Relaxed structures from a DFT study of interstitial H inside the layer in free-standing monolayer 2H-MoTe2

They can include metastable forms and reference structures, such as a clean host or a free molecule. Learned potentials proposed many of the starting structures, and made any amorphous part.

A slab (HMo36Te72, charge -2, net moment 3 μB), relaxed in rev-vdW-DF2:
109
Lattice="21.2289 0 0 -10.6145 18.3848 0 0 0 20" pbc="T T F"
Te 8.722 17.436 8.026
Te -7.02 14.267 8.105
Te 0.001 2.032 8.212
Te 3.53 2.033 8.182
Te 7.063 2.029 8.204
Te 10.599 2.045 8.198
Te 14.134 2.053 8.186
Te 17.665 2.066 8.2
Te -1.769 5.104 8.186
Te 1.764 5.113 8.177
Te 5.298 5.105 8.198
Te 8.834 5.113 8.187
Te 12.374 5.119 8.198
Te 15.917 5.121 8.19
Te -3.529 8.169 8.19
Te 0.001 8.168 8.196
Te 3.538 8.171 8.192
Te 7.073 8.18 8.199
Te 10.619 8.19 8.204
Te 14.156 8.177 8.185
Te -5.295 11.227 8.204
Te -1.759 11.23 8.179
Te 1.773 11.236 8.197
Te 5.301 11.236 8.178
Te 8.849 11.245 8.181
Te 12.407 11.247 8.176
Te -3.524 14.293 8.204
Te 0.008 14.293 8.19
Te 3.542 14.301 8.187
Te 7.089 14.303 8.215
Te -5.304 17.335 8.174
Te -1.772 17.357 8.185
Te 1.755 17.36 8.191
Te 5.275 17.374 8.201
Te 10.592 14.332 8.27
Te -8.884 17.367 8.269
Mo 3.615 0.012 10
Mo 14.118 0.018 9.999
Mo 17.689 0.002 9.999
Mo 1.798 3.1 9.999
Mo 5.292 3.059 10
Mo 8.833 3.076 10
Mo 12.374 3.07 10
Mo 15.889 3.086 9.999
Mo 19.444 3.078 9.999
Mo -3.534 6.129 9.999
Mo 0.002 6.12 9.999
Mo 3.518 6.131 9.999
Mo 7.074 6.129 10
Mo 10.598 6.133 10
Mo 14.153 6.142 10
Mo -1.766 9.202 9.999
Mo 1.771 9.191 9.999
Mo 5.294 9.208 10
Mo 8.842 9.208 10.001
Mo 12.413 9.215 10
Mo 15.929 9.174 10
Mo -3.51 12.24 10
Mo -0.006 12.25 10
Mo 7.063 12.21 10.001
Mo 10.638 12.184 10.001
Mo -7.06 12.285 10
Mo 3.547 12.26 10
Mo -8.651 15.208 10.001
Mo -5.323 15.293 10
Mo -1.749 15.323 10
Mo 1.772 15.316 10
Mo 5.288 15.327 10
Mo 8.752 15.57 10.001
H 10.356 16.493 10
Mo -3.543 18.347 10
Mo 10.354 18.345 10
Mo -0.011 18.377 10
Te 10.592 14.332 11.732
Te -8.884 17.368 11.731
Te 0.001 2.032 11.787
Te 3.529 2.034 11.817
Te 7.063 2.029 11.796
Te 10.6 2.045 11.801
Te 14.134 2.054 11.812
Te 17.665 2.066 11.799
Te -1.769 5.104 11.812
Te 1.764 5.113 11.821
Te 5.298 5.105 11.801
Te 8.834 5.113 11.813
Te 12.374 5.119 11.801
Te 15.918 5.121 11.808
Te -3.529 8.168 11.808
Te 0.001 8.168 11.802
Te 3.537 8.171 11.808
Te 7.073 8.179 11.802
Te 10.619 8.189 11.796
Te 14.157 8.177 11.814
Te -5.295 11.226 11.795
Te -1.759 11.229 11.82
Te 1.773 11.236 11.802
Te 5.3 11.236 11.822
Te 8.849 11.245 11.82
Te 12.408 11.247 11.825
Te -3.524 14.293 11.795
Te 0.008 14.292 11.809
Te 3.542 14.301 11.813
Te 7.089 14.303 11.786
Te -5.304 17.335 11.826
Te -1.771 17.357 11.814
Te 1.756 17.36 11.808
Te 5.275 17.375 11.799
Te -7.019 14.267 11.896
Te 8.721 17.437 11.974
